Relaxed structures from a DFT study of interstitial H in amorphous In-Ga-Zn oxide (In:Ga:Zn = 1:1:4)

They can include metastable forms and reference structures, such as a clean host or a free molecule. Learned potentials proposed many of the starting structures, and made any amorphous part.

A periodic cell (Ga12HIn12O84Zn48, charge +1), relaxed in r2SCAN:
157
Lattice="12.4251 0 0 0 12.4251 0 0 0 12.4251" pbc="T T T"
Zn 5.569 1.825 0.041
O 4.015 0.651 0.294
Zn 3.887 4.559 0.27
Zn 5.959 9.187 0.273
Zn 10.673 3.363 0.507
O 9.971 10.163 0.634
O 2.34 10.836 0.64
O 2.042 3.654 0.691
O 5.522 3.671 0.761
Zn 7.457 4.187 0.814
Ga 10.686 8.499 0.814
Ga 1.24 12.393 0.85
O 11.204 5.175 0.994
In 0.895 5.593 1.079
O 2.974 6.127 1.093
O 4.307 8.542 1.116
O 0.055 8.532 1.19
O 11.843 12.171 1.175
O 9.006 0.169 1.544
Zn 7.646 7.063 1.519
O 9.623 7.295 1.686
O 7.253 9.064 1.658
Zn 8.527 10.558 1.773
O 6.14 1.375 2.107
O 10.607 2.452 2.128
Zn 3.433 10.028 2.234
Zn 4.313 0.666 2.272
Ga 10.655 0.663 2.28
O 1.645 0.96 2.273
Ga 2.037 2.763 2.309
O 8.059 4.52 2.626
Zn 10.767 6.041 2.723
In 4.11 6.993 2.671
Zn 5.596 3.175 2.765
O 6.234 6.803 2.931
Zn 7.591 0.559 3.039
O 3.725 2.494 2.987
O 0.369 6.48 2.981
In 0.631 8.574 3.342
Zn 9.325 3.322 3.364
O 2.795 8.581 3.39
O 7.88 11.1 3.441
O 3.814 11.593 3.386
O 1.027 3.735 3.456
Zn 6.622 8.757 3.488
O 0.735 10.664 3.598
Zn 1.88 12.144 3.912
O 10.827 0.302 4.037
O 11.021 8.921 4.01
Zn 7.153 5.411 4.104
O 3.379 5.803 4.174
Zn 1.481 5.457 4.309
O 8.14 1.889 4.355
O 9.823 6.165 4.383
O 5.825 3.921 4.537
In 11.385 10.874 4.713
Zn 3.206 2.302 4.834
Zn 0.089 2.662 4.771
O 10.671 3.296 4.829
Ga 9.807 7.903 4.967
O 8.084 8.654 5.001
O 5.443 9.113 4.952
O 1.562 1.234 5.088
Zn 9.811 1.485 5.232
Ga 8.027 10.59 5.164
Zn 4.786 11.808 5.167
In 3.418 8.785 5.43
Zn 6.555 2.259 5.468
Zn 10.816 5.066 5.633
O 4.77 1.397 5.71
O 6.682 11.749 5.713
In 4.587 5.133 5.814
O 1.305 8.666 5.851
O 0.301 5.748 5.959
O 2.896 3.803 6.141
O 6.852 5.918 6.051
O 9.641 10.738 6.079
O 3.252 10.833 6.205
O 12.411 11.623 6.449
O 4.295 7.149 6.458
In 6.387 7.923 6.576
O 10.468 7.85 6.723
Zn 0.038 7.569 6.758
Zn 1.366 10.335 6.839
O 0.233 2.888 6.871
O 10.246 1.262 7.043
In 1.005 0.974 7.144
Zn 4.007 2.418 7.255
O 7.218 2.837 7.282
Zn 7.808 4.78 7.326
O 9.771 4.887 7.327
In 1.373 4.618 7.416
Zn 10.735 11.893 7.443
Zn 6.938 11.517 7.535
Zn 9.25 9.187 7.655
O 7.267 9.545 7.666
Zn 10.954 3.265 7.78
O 2.972 0.905 7.994
Zn 8.65 1.799 7.99
O 4.655 4.09 8.049
Zn 3.818 11.448 7.968
Zn 3.96 7.251 8.37
In 10.443 6.42 8.639
O 4.043 9.244 8.567
O 2.461 6.038 8.684
O 8.02 0.156 8.842
O 12.16 4.792 8.767
O 5.879 7.31 8.767
O 12.216 7.689 8.828
O 1.117 10.398 8.804
O 10.326 10.557 8.82
O 5.513 11.507 8.838
O 0.01 0.589 9.026
Zn 6.126 3.22 8.952
O 8.929 7.765 9.069
O 9.86 2.618 9.313
O 7.384 4.652 9.431
Zn 11.867 9.49 9.418
In 5.986 9.454 9.539
Zn 3.573 4.667 9.653
Zn 2.655 9.637 9.728
Zn 3.45 1.46 9.848
Zn 6.323 0.381 9.949
Zn 1.229 6.941 9.944
Ga 9.118 11.522 9.859
O 2.515 3.12 10.087
Ga 1.002 11.901 10.111
Zn 11.232 1.58 10.174
O 2.917 11.728 10.228
O 5.323 1.995 10.251
Zn 8.882 3.878 10.39
O 10.226 5.331 10.539
In 6.475 6.206 10.5
Ga 11.967 4.67 10.587
O 8.04 10.278 10.564
Ga 8.659 8.543 10.715
O 10.067 0.135 11.116
O 4.441 5.779 11.109
O 2.191 8.339 11.062
O 6.833 8.171 11.177
O 12.344 10.578 11.152
O 11.888 3.005 11.391
O 0.768 5.751 11.398
O 10.22 7.985 11.503
O 5.168 10.422 11.466
O 1.084 0.692 11.603
Zn 1.426 2.623 11.568
O 6.985 0.436 11.794
Ga 3.765 11.488 11.878
Zn 3.542 7.369 12.079
O 8.773 3.082 12.191
Ga 11.008 11.365 12.2
H 6.804 11.983 12.159
O 7.743 5.895 12.314
Zn 9.763 6.13 12.273
Zn 1.133 9.381 12.321
Zn 8.704 1.193 12.396

A periodic cell (Ga12HIn12O84Zn48, charge +1), relaxed in HSE06:
157
Lattice="12.4251 0 0 0 12.4251 0 0 0 12.4251" pbc="T T T"
Zn 5.567 1.814 0.041
O 4.016 0.642 0.291
Zn 3.894 4.56 0.266
Zn 5.949 9.179 0.269
Zn 10.673 3.372 0.516
O 9.973 10.18 0.635
O 2.339 10.841 0.641
O 2.029 3.66 0.71
O 5.523 3.662 0.753
Zn 7.459 4.193 0.806
Ga 10.677 8.517 0.807
Ga 1.241 12.395 0.847
O 11.219 5.182 0.987
In 0.908 5.58 1.066
O 2.981 6.122 1.098
O 4.299 8.542 1.122
O 0.038 8.572 1.193
O 11.843 12.188 1.165
O 9.006 0.177 1.543
Zn 7.65 7.074 1.505
O 7.251 9.065 1.647
O 9.63 7.305 1.679
Zn 8.515 10.565 1.765
O 6.135 1.369 2.109
O 10.6 2.45 2.132
Zn 3.426 10.033 2.246
Zn 4.309 0.669 2.27
Ga 10.652 0.665 2.276
O 1.642 0.966 2.266
Ga 2.035 2.764 2.32
O 8.018 4.484 2.639
Zn 10.803 6.08 2.71
In 4.103 7.004 2.669
Zn 5.598 3.168 2.764
O 0.401 6.499 2.947
O 6.221 6.803 2.908
Zn 7.591 0.563 3.041
O 3.719 2.493 2.988
In 0.635 8.591 3.317
Zn 9.31 3.308 3.37
O 2.791 8.584 3.397
O 7.86 11.1 3.43
O 3.812 11.6 3.391
O 1.039 3.737 3.47
Zn 6.636 8.741 3.487
O 0.743 10.665 3.609
Zn 1.879 12.16 3.908
O 10.814 0.281 4.024
O 11.051 8.928 4.023
Zn 7.109 5.412 4.092
O 3.384 5.828 4.175
Zn 1.486 5.472 4.297
O 8.134 1.88 4.369
O 9.86 6.185 4.368
O 5.795 3.925 4.549
In 11.4 10.878 4.711
Zn 3.21 2.311 4.839
Zn 0.097 2.682 4.788
O 10.67 3.296 4.836
O 5.44 9.06 4.95
Ga 9.821 7.915 4.962
O 8.101 8.661 4.984
O 1.565 1.24 5.102
Ga 8.032 10.588 5.145
Zn 9.821 1.48 5.225
Zn 4.784 11.818 5.178
In 3.421 8.777 5.433
Zn 6.555 2.28 5.484
Zn 10.807 5.074 5.628
O 4.77 1.401 5.72
O 6.679 11.714 5.722
In 4.57 5.14 5.81
O 1.328 8.666 5.875
O 0.307 5.749 5.955
O 6.848 5.923 6.05
O 9.646 10.737 6.054
O 2.894 3.818 6.15
O 3.278 10.815 6.228
O 12.42 11.629 6.445
O 4.287 7.141 6.463
In 6.373 7.91 6.574
O 10.472 7.852 6.716
Zn 0.04 7.571 6.751
Zn 1.38 10.342 6.836
O 0.241 2.891 6.886
O 10.241 1.258 7.041
In 1 0.979 7.15
Zn 3.997 2.419 7.256
O 7.233 2.845 7.292
Zn 7.811 4.789 7.332
O 9.779 4.904 7.332
In 1.363 4.629 7.406
Zn 10.725 11.882 7.414
Zn 6.943 11.475 7.54
Zn 9.246 9.169 7.653
O 7.262 9.506 7.666
Zn 10.951 3.271 7.778
O 2.958 0.911 8.005
Zn 8.654 1.787 7.998
Zn 3.812 11.458 7.991
O 4.651 4.079 8.058
Zn 3.959 7.242 8.371
In 10.454 6.42 8.643
O 4.038 9.218 8.608
O 2.453 6.026 8.681
O 8.022 0.14 8.835
O 12.168 4.797 8.77
O 5.88 7.298 8.768
O 12.209 7.689 8.828
O 1.118 10.408 8.805
O 10.32 10.557 8.807
O 5.517 11.476 8.838
O 0.025 0.602 9.031
Zn 6.13 3.228 8.952
O 8.945 7.752 9.072
O 9.864 2.623 9.31
O 7.381 4.656 9.449
Zn 11.87 9.501 9.402
In 5.975 9.434 9.536
Zn 3.567 4.664 9.651
Zn 2.642 9.637 9.741
Zn 6.327 0.354 9.945
Zn 3.456 1.471 9.855
Zn 1.221 6.93 9.94
Ga 9.119 11.511 9.854
O 2.537 3.121 10.138
Ga 1.003 11.906 10.11
Zn 11.228 1.579 10.173
O 5.338 1.97 10.227
O 2.912 11.713 10.234
Zn 8.893 3.885 10.392
O 10.237 5.337 10.536
In 6.469 6.205 10.498
Ga 11.967 4.665 10.586
O 8.043 10.268 10.551
Ga 8.65 8.536 10.702
O 10.063 0.125 11.108
O 4.447 5.782 11.107
O 2.176 8.332 11.068
O 12.341 10.589 11.149
O 6.826 8.165 11.164
O 11.885 3.007 11.391
O 0.766 5.743 11.398
O 10.202 7.997 11.508
O 5.165 10.425 11.471
O 1.095 0.69 11.604
Zn 1.416 2.624 11.586
O 6.984 0.429 11.793
Ga 3.763 11.485 11.879
Zn 3.533 7.365 12.083
O 8.78 3.081 12.191
Ga 11.01 11.373 12.199
H 6.8 11.98 12.155
O 7.746 5.901 12.309
Zn 9.77 6.141 12.269
Zn 1.125 9.392 12.315
Zn 8.699 1.189 12.389

A periodic cell (Ga12HIn12O84Zn48, charge +1), relaxed in r2SCAN:
157
Lattice="12.4251 0 0 0 12.4251 0 0 0 12.4251" pbc="T T T"
Zn 3.934 4.397 0.303
Zn 5.958 9.357 0.3
O 4.044 0.599 0.378
Zn 5.769 1.57 0.36
Zn 10.668 3.361 0.508
O 9.742 10.192 0.521
O 2.288 10.799 0.558
O 2.135 3.491 0.657
Ga 1.178 12.328 0.817
O 5.56 3.508 0.869
Zn 7.508 3.964 0.858
Ga 10.568 8.577 0.861
O 4.33 8.414 0.981
O 11.191 5.187 1.057
O 11.771 12.135 1.14
O 3.002 5.979 1.164
In 0.92 5.387 1.256
Zn 7.602 6.926 1.261
O 12.341 8.707 1.26
O 8.993 0.355 1.515
O 9.497 7.347 1.7
Zn 8.424 10.851 1.754
Zn 3.319 9.876 1.978
O 6.715 10.038 1.964
O 10.749 2.519 2.168
Ga 10.668 0.731 2.26
O 1.682 0.86 2.259
Ga 2.095 2.671 2.312
Zn 4.261 0.626 2.374
O 6.169 1.266 2.359
O 8.084 4.471 2.628
In 4.123 7.027 2.596
H 5.407 10.922 2.561
Zn 10.747 6.122 2.743
O 6.314 6.851 2.742
Zn 5.578 3.128 2.855
O 4.509 11.185 2.94
O 0.351 6.5 3.045
O 3.719 2.386 3.107
Zn 7.774 0.627 3.165
O 1.083 3.89 3.219
O 2.689 8.619 3.253
Zn 6.646 8.697 3.337
Zn 9.44 3.397 3.366
In 0.551 8.602 3.375
O 0.528 10.688 3.615
O 8.927 11.288 3.61
Zn 1.002 0.022 3.956
O 11.216 0.485 4.002
O 10.939 8.855 4.042
Zn 7.242 5.47 4.06
O 8.298 1.955 4.447
Zn 1.56 5.479 4.415
O 9.735 6.133 4.389
O 3.405 6.287 4.39
O 5.817 4.088 4.506
In 11.076 10.884 4.606
Zn 0.196 2.93 4.752
O 10.768 3.415 4.823
O 5.3 8.944 4.756
O 8.032 8.666 4.853
Zn 4.873 10.943 4.945
Zn 3.275 2.34 5.045
Ga 9.747 7.855 5.002
O 1.506 1.453 5.072
Ga 8.163 10.552 5.084
Zn 10.049 1.58 5.233
Zn 6.654 2.434 5.438
In 3.282 8.38 5.352
O 6.663 11.542 5.433
O 4.92 1.591 5.743
Zn 10.827 5.15 5.686
O 2.664 4.115 5.821
O 1.213 8.586 5.793
In 4.569 5.132 5.909
O 0.272 5.786 6.015
O 6.979 6.012 6.01
O 3.255 10.581 5.98
O 9.618 10.647 6.22
O 12.382 11.627 6.35
In 6.407 7.988 6.368
O 4.464 7.147 6.679
Zn 1.342 10.329 6.665
Zn 12.37 7.577 6.801
O 10.35 7.818 6.774
O 0.218 2.956 6.932
O 10.308 1.216 7.048
In 0.878 1 7.113
O 7.347 2.97 7.23
Zn 7.913 4.883 7.291
Zn 6.885 11.54 7.323
O 9.841 4.94 7.388
Zn 4.383 2.064 7.473
In 1.403 4.651 7.455
Zn 10.765 11.832 7.493
O 7.173 9.501 7.569
Zn 3.743 11.334 7.745
O 2.848 0.727 7.807
Zn 9.159 9.145 7.756
Zn 8.685 1.793 7.94
Zn 10.992 3.341 7.891
O 4.552 4.146 7.863
Zn 3.972 7.326 8.539
O 3.933 9.345 8.462
O 5.464 11.576 8.621
O 7.996 0.095 8.659
O 1.085 10.391 8.744
Zn 6.149 3.456 8.798
O 12.222 4.832 8.844
O 2.486 6.059 8.755
In 10.41 6.45 8.752
O 12.186 7.679 8.857
O 10.26 10.5 8.872
O 12.348 0.555 9.021
O 8.824 7.731 9.195
O 5.113 1.912 9.333
O 9.817 2.641 9.316
O 7.373 4.775 9.431
O 5.678 7.554 9.443
Zn 11.847 9.486 9.414
In 5.877 9.64 9.466
Zn 3.578 4.588 9.614
Zn 3.238 1.323 9.697
Zn 2.602 9.62 9.729
Zn 6.264 0.453 9.828
Ga 8.963 11.467 9.809
O 2.46 3.051 9.988
Zn 1.179 6.872 9.997
Ga 0.945 11.865 10.076
Zn 11.16 1.565 10.18
O 2.87 11.78 10.221
Zn 8.833 3.909 10.426
O 7.851 10.167 10.43
O 10.265 5.301 10.572
Ga 12.012 4.647 10.652
In 6.499 6.214 10.746
Ga 8.642 8.534 10.858
O 9.974 0.06 11.04
O 2.16 8.296 11.064
O 12.297 10.55 11.139
O 4.442 5.576 11.172
O 11.895 2.963 11.401
O 4.995 10.295 11.352
Zn 1.434 2.563 11.525
O 0.798 5.703 11.524
O 10.279 7.989 11.532
O 1.02 0.651 11.588
O 6.893 0.695 11.557
Ga 3.756 11.52 11.843
Zn 3.497 7.202 12.031
O 7.19 8.026 11.964
Zn 8.602 1.125 12.206
O 8.869 3.024 12.184
O 7.859 5.577 12.249
Ga 10.928 11.331 12.155
Zn 9.853 6.123 12.291
Zn 1.041 9.291 12.295

A periodic cell (Ga12HIn12O84Zn48, charge +1), relaxed in HSE06:
157
Lattice="12.4251 0 0 0 12.4251 0 0 0 12.4251" pbc="T T T"
Zn 3.93 4.401 0.303
Zn 5.953 9.345 0.301
O 4.042 0.585 0.384
Zn 5.758 1.571 0.359
Zn 10.67 3.363 0.516
O 9.748 10.197 0.517
O 2.282 10.803 0.569
O 2.118 3.506 0.68
Ga 10.565 8.585 0.848
Ga 1.173 12.33 0.818
O 5.556 3.511 0.871
Zn 7.509 3.97 0.86
O 11.208 5.187 1.048
O 4.32 8.414 0.991
O 11.766 12.14 1.133
In 0.927 5.393 1.239
O 3.004 5.983 1.17
Zn 7.607 6.925 1.255
O 12.332 8.724 1.253
O 8.989 0.353 1.51
O 9.505 7.35 1.685
Zn 8.425 10.847 1.749
Zn 3.32 9.877 1.989
O 6.713 10.036 1.959
O 10.727 2.511 2.171
Ga 10.658 0.728 2.254
O 1.644 0.875 2.257
Ga 2.078 2.675 2.324
Zn 4.275 0.623 2.374
O 6.167 1.274 2.359
O 8.066 4.463 2.641
In 4.109 7.033 2.596
H 5.409 10.911 2.56
Zn 10.775 6.148 2.727
O 6.297 6.857 2.725
Zn 5.558 3.127 2.855
O 4.52 11.181 2.941
O 0.374 6.518 3.013
O 3.702 2.373 3.102
Zn 7.777 0.638 3.159
O 1.085 3.892 3.243
O 2.683 8.621 3.261
Zn 6.642 8.694 3.33
Zn 9.427 3.39 3.379
In 0.55 8.615 3.353
O 0.53 10.685 3.638
O 8.916 11.291 3.601
Zn 0.967 0.043 3.951
O 11.201 0.466 3.992
Zn 7.199 5.472 4.047
O 10.95 8.859 4.039
Zn 1.56 5.495 4.402
O 9.773 6.149 4.374
O 3.407 6.296 4.388
O 8.291 1.952 4.454
O 5.786 4.098 4.512
In 11.078 10.877 4.602
Zn 0.201 2.947 4.779
O 10.766 3.411 4.837
O 8.039 8.669 4.838
O 5.295 8.925 4.751
Zn 4.88 10.922 4.942
Zn 3.264 2.343 5.039
Ga 9.753 7.862 4.992
O 1.497 1.453 5.089
Ga 8.168 10.549 5.072
Zn 10.049 1.578 5.23
In 3.282 8.374 5.352
Zn 6.649 2.452 5.451
O 6.666 11.511 5.453
O 4.912 1.612 5.745
Zn 10.818 5.156 5.682
O 2.664 4.122 5.837
O 1.23 8.579 5.805
In 4.549 5.131 5.914
O 0.275 5.785 6.006
O 7.001 6.024 6.002
O 3.273 10.565 5.995
O 9.626 10.643 6.196
In 6.41 7.981 6.342
O 12.392 11.637 6.349
Zn 1.348 10.332 6.647
O 4.475 7.142 6.668
Zn 12.366 7.577 6.79
O 10.351 7.822 6.76
O 10.303 1.21 7.045
O 0.232 2.956 6.957
In 0.881 1.001 7.123
O 7.367 2.982 7.232
Zn 7.925 4.896 7.296
Zn 6.897 11.495 7.341
In 1.392 4.667 7.443
O 9.855 4.96 7.398
Zn 4.373 2.067 7.475
Zn 10.761 11.825 7.469
O 7.171 9.462 7.567
O 2.844 0.725 7.817
Zn 9.158 9.126 7.755
Zn 3.749 11.328 7.759
Zn 8.693 1.787 7.949
Zn 10.999 3.356 7.897
O 4.557 4.154 7.863
Zn 3.987 7.322 8.528
O 3.931 9.332 8.482
O 5.473 11.548 8.633
O 8.002 0.084 8.66
O 2.489 6.051 8.743
O 1.088 10.403 8.744
Zn 6.154 3.457 8.779
In 10.424 6.452 8.762
O 12.238 4.84 8.853
O 12.181 7.681 8.853
O 10.255 10.5 8.857
O 12.366 0.569 9.028
O 8.84 7.717 9.196
O 5.126 1.903 9.316
O 9.825 2.647 9.314
O 7.366 4.773 9.447
Zn 11.853 9.499 9.399
O 5.672 7.553 9.477
In 5.865 9.625 9.477
Zn 3.571 4.586 9.614
Zn 3.254 1.32 9.701
Zn 2.595 9.625 9.734
Zn 6.274 0.449 9.819
Ga 8.965 11.455 9.805
O 2.495 3.04 10.038
Zn 1.181 6.865 9.986
Ga 0.947 11.871 10.077
Zn 11.161 1.564 10.181
O 2.866 11.774 10.235
Zn 8.842 3.916 10.43
O 7.853 10.153 10.413
O 10.277 5.306 10.57
Ga 12.014 4.645 10.656
In 6.493 6.201 10.751
Ga 8.632 8.521 10.849
O 9.971 0.05 11.033
O 2.152 8.292 11.063
O 12.295 10.559 11.136
O 4.446 5.576 11.176
O 11.897 2.967 11.401
O 4.991 10.294 11.359
Zn 1.431 2.563 11.545
O 0.799 5.701 11.521
O 10.267 7.994 11.529
O 1.027 0.648 11.594
O 6.888 0.712 11.552
Ga 3.749 11.512 11.851
Zn 3.495 7.205 12.034
O 7.188 8.018 11.957
Zn 8.598 1.125 12.2
O 8.871 3.026 12.187
O 7.857 5.579 12.245
Ga 10.928 11.335 12.152
Zn 9.858 6.127 12.289
Zn 1.037 9.301 12.287

A periodic cell (Ga12HIn12O84Zn48, charge +1), relaxed in r2SCAN:
157
Lattice="12.4251 0 0 0 12.4251 0 0 0 12.4251" pbc="T T T"
Zn 5.75 1.632 0.208
Zn 5.842 9.359 0.247
Zn 3.983 4.392 0.273
O 4.128 0.588 0.428
O 9.641 10.194 0.492
Zn 10.694 3.226 0.596
O 2.231 3.45 0.578
O 2.221 10.83 0.607
O 5.602 3.479 0.829
Zn 7.537 3.997 0.836
Ga 10.521 8.608 0.864
O 4.253 8.457 1.013
Ga 0.98 12.281 0.963
O 11.195 5.077 1.079
O 8.742 0.404 1.211
O 3.04 5.937 1.181
Zn 7.581 7.028 1.238
O 11.547 12.081 1.241
In 0.959 5.292 1.259
O 12.295 8.725 1.26
H 7.953 0.855 1.614
Zn 8.231 10.903 1.6
O 9.511 7.315 1.698
O 6.649 9.986 1.883
Zn 3.339 9.985 2.091
O 10.517 2.3 2.216
Ga 2.242 2.617 2.22
O 1.549 0.919 2.282
Ga 10.33 0.494 2.444
Zn 4.49 0.591 2.381
O 6.369 1.241 2.357
In 4.105 7.031 2.614
O 7.848 4.258 2.725
Zn 10.819 6.077 2.724
O 6.314 6.867 2.74
Zn 5.754 3.162 2.856
O 0.395 6.458 3.019
O 3.847 2.392 3.062
O 1.086 3.778 3.086
In 0.587 8.579 3.313
O 2.715 8.601 3.273
Zn 6.63 8.742 3.301
O 3.82 11.486 3.281
Zn 9.319 3.302 3.43
O 8.924 11.557 3.369
O 0.755 10.703 3.523
Zn 7.318 0.481 3.835
Zn 1.979 12.114 3.945
O 11.177 0.538 4.111
Zn 12.421 2.358 4.093
Zn 7.208 5.522 4.072
O 11.039 8.963 4.06
Zn 1.515 5.32 4.408
O 9.836 6.126 4.364
O 3.35 6.275 4.4
O 8.234 1.956 4.645
O 5.772 4.158 4.568
O 10.816 3.33 4.736
O 8.146 8.743 4.706
O 5.316 8.976 4.741
In 11.498 10.963 4.718
Zn 4.866 10.936 4.833
Ga 9.84 7.866 4.935
Ga 8.44 10.584 4.875
O 1.57 1.305 4.985
Zn 3.268 2.332 4.981
O 6.806 11.514 5.22
Zn 10.013 1.59 5.358
In 3.274 8.379 5.359
Zn 6.61 2.62 5.564
Zn 10.898 5.03 5.639
O 4.945 1.6 5.72
O 2.632 4.07 5.796
In 4.466 5.15 5.909
O 1.233 8.603 5.87
O 0.28 5.763 6.016
O 7.159 6.104 5.985
O 3.252 10.576 5.978
O 9.776 10.782 6.083
In 6.461 8.018 6.304
O 0.089 11.568 6.491
O 4.522 7.164 6.655
O 10.364 7.834 6.728
Zn 12.374 7.547 6.791
Zn 1.437 10.232 6.915
In 0.953 1.013 7.044
O 0.256 2.908 7.123
O 10.341 1.249 7.156
Zn 6.973 11.5 7.169
O 7.365 3.046 7.318
Zn 7.963 4.951 7.318
Zn 4.367 2.102 7.44
O 9.899 4.904 7.374
In 1.379 4.617 7.458
O 7.253 9.522 7.488
Zn 10.856 11.868 7.549
Zn 9.203 9.101 7.717
Zn 3.781 11.357 7.686
O 2.898 0.727 7.788
Zn 11.009 3.304 7.949
O 4.523 4.163 7.857
Zn 8.683 1.826 7.989
Zn 3.98 7.341 8.512
O 3.924 9.366 8.454
O 5.529 11.559 8.471
O 8.014 0.07 8.565
O 2.494 6.069 8.733
Zn 6.121 3.518 8.83
In 10.454 6.42 8.751
O 10.274 10.456 8.813
O 12.234 4.884 8.902
O 12.189 7.679 8.851
O 1.133 10.333 8.894
O 12.38 0.51 9.024
O 8.851 7.708 9.174
O 5.109 1.937 9.298
O 9.802 2.633 9.399
O 5.7 7.577 9.396
In 5.89 9.656 9.409
O 7.37 4.825 9.451
Zn 11.849 9.456 9.471
Zn 3.537 4.596 9.626
Zn 6.255 0.45 9.685
Zn 3.237 1.343 9.67
Ga 8.965 11.426 9.713
Zn 2.731 9.653 9.858
O 2.443 3.044 10.01
Zn 1.18 6.863 9.99
Ga 0.924 11.846 10.145
Zn 11.236 1.57 10.153
O 2.845 11.88 10.281
Zn 8.844 3.983 10.431
O 7.837 10.158 10.371
O 10.283 5.328 10.606
Ga 12.019 4.645 10.707
In 6.482 6.252 10.751
Ga 8.633 8.523 10.83
O 9.973 0.024 10.945
O 2.144 8.284 11.091
O 4.442 5.602 11.161
O 12.237 10.523 11.181
O 4.864 10.281 11.281
O 6.869 0.75 11.415
O 11.902 2.953 11.439
Zn 1.431 2.462 11.535
O 10.257 7.999 11.539
O 0.811 5.711 11.559
O 0.866 0.589 11.695
Zn 8.634 1.237 11.809
O 7.151 8.058 11.927
Ga 3.685 11.545 11.909
Zn 3.449 7.197 12.076
Ga 10.858 11.324 12.148
O 8.89 3.076 12.179
O 7.852 5.627 12.283
Zn 9.872 6.111 12.335
Zn 1.036 9.295 12.318

A periodic cell (Ga12HIn12O84Zn48, charge +1), relaxed in HSE06:
157
Lattice="12.4251 0 0 0 12.4251 0 0 0 12.4251" pbc="T T T"
Zn 5.749 1.612 0.218
Zn 3.984 4.393 0.278
Zn 5.839 9.344 0.254
O 4.129 0.567 0.429
O 9.66 10.206 0.495
Zn 10.686 3.239 0.599
O 2.219 3.465 0.595
O 2.216 10.833 0.609
O 5.599 3.468 0.825
Zn 7.53 3.998 0.835
Ga 10.518 8.614 0.853
Ga 0.985 12.29 0.949
O 4.241 8.461 1.026
O 11.208 5.083 1.071
O 8.739 0.408 1.22
O 3.042 5.94 1.189
Zn 7.583 7.031 1.231
O 11.553 12.101 1.226
In 0.965 5.298 1.251
O 12.287 8.737 1.255
H 7.95 0.846 1.622
Zn 8.244 10.898 1.603
O 9.514 7.324 1.687
O 6.672 9.963 1.875
Zn 3.324 9.99 2.107
O 10.495 2.306 2.216
Ga 2.232 2.627 2.228
O 1.553 0.925 2.266
Ga 10.335 0.503 2.432
Zn 4.477 0.596 2.382
O 6.363 1.229 2.361
In 4.091 7.04 2.615
O 7.819 4.244 2.733
Zn 10.84 6.105 2.708
O 6.295 6.873 2.726
Zn 5.754 3.155 2.855
O 0.414 6.476 2.992
O 3.836 2.399 3.056
O 1.082 3.785 3.094
In 0.583 8.592 3.295
O 2.704 8.601 3.284
Zn 6.631 8.737 3.306
O 3.813 11.491 3.292
Zn 9.294 3.285 3.44
O 8.914 11.562 3.367
O 0.756 10.702 3.538
Zn 7.32 0.472 3.839
Zn 1.964 12.135 3.93
O 11.17 0.532 4.096
Zn 12.413 2.379 4.106
Zn 7.165 5.526 4.061
O 11.058 8.973 4.067
Zn 1.516 5.338 4.402
O 9.87 6.15 4.351
O 3.355 6.285 4.398
O 5.748 4.168 4.579
O 8.219 1.95 4.655
O 10.804 3.329 4.747
O 8.159 8.752 4.695
O 5.313 8.963 4.741
In 11.501 10.972 4.714
Zn 4.861 10.923 4.836
Ga 9.849 7.88 4.929
Ga 8.442 10.586 4.87
O 1.561 1.317 4.99
Zn 3.262 2.348 4.974
O 6.808 11.5 5.228
Zn 10.007 1.58 5.348
In 3.274 8.374 5.362
Zn 6.601 2.637 5.578
Zn 10.886 5.042 5.632
O 4.934 1.623 5.722
O 2.627 4.084 5.807
In 4.446 5.149 5.912
O 1.254 8.591 5.892
O 0.278 5.762 6.011
O 7.186 6.123 5.975
O 3.275 10.552 6.006
O 9.787 10.805 6.056
In 6.458 8.011 6.29
O 0.096 11.582 6.481
O 4.53 7.156 6.645
O 10.368 7.845 6.717
Zn 12.369 7.548 6.784
Zn 1.439 10.238 6.896
In 0.96 1.014 7.049
O 10.34 1.259 7.149
O 0.281 2.904 7.165
Zn 6.983 11.463 7.181
O 7.384 3.059 7.317
Zn 7.977 4.964 7.317
Zn 4.356 2.103 7.442
In 1.365 4.632 7.449
O 9.913 4.92 7.383
O 7.254 9.489 7.48
Zn 10.853 11.871 7.529
Zn 9.197 9.073 7.731
Zn 3.791 11.348 7.708
O 2.893 0.719 7.794
Zn 11.009 3.304 7.94
O 4.525 4.168 7.855
Zn 8.688 1.82 7.996
Zn 3.996 7.331 8.505
O 3.926 9.349 8.481
O 5.543 11.527 8.484
O 8.022 0.06 8.564
O 2.495 6.057 8.723
Zn 6.125 3.519 8.808
In 10.472 6.414 8.765
O 10.266 10.459 8.799
O 12.246 4.898 8.914
O 12.183 7.681 8.853
O 1.131 10.344 8.884
O 12.383 0.512 9.024
O 8.867 7.684 9.176
O 5.123 1.925 9.278
O 9.81 2.636 9.396
O 5.706 7.57 9.414
In 5.878 9.639 9.427
O 7.362 4.819 9.469
Zn 11.85 9.47 9.451
Zn 3.53 4.592 9.625
Zn 6.266 0.444 9.676
Zn 3.256 1.332 9.673
Ga 8.965 11.415 9.713
Zn 2.709 9.647 9.853
O 2.479 3.027 10.046
Zn 1.179 6.85 9.981
Ga 0.926 11.851 10.138
Zn 11.236 1.566 10.155
O 2.843 11.865 10.288
Zn 8.852 3.985 10.432
O 7.841 10.139 10.353
O 10.291 5.328 10.608
Ga 12.019 4.641 10.713
In 6.476 6.237 10.755
Ga 8.622 8.505 10.819
O 9.965 0.016 10.945
O 2.136 8.278 11.091
O 4.445 5.602 11.165
O 12.239 10.532 11.174
O 4.872 10.28 11.293
O 6.871 0.752 11.409
O 11.903 2.953 11.439
Zn 1.429 2.473 11.547
O 10.24 8.002 11.54
O 0.812 5.704 11.56
O 0.876 0.591 11.687
Zn 8.629 1.232 11.818
O 7.144 8.044 11.914
Ga 3.683 11.531 11.911
Zn 3.444 7.198 12.083
Ga 10.866 11.331 12.143
O 8.887 3.073 12.178
O 7.847 5.628 12.284
Zn 9.87 6.113 12.334
Zn 1.03 9.303 12.311
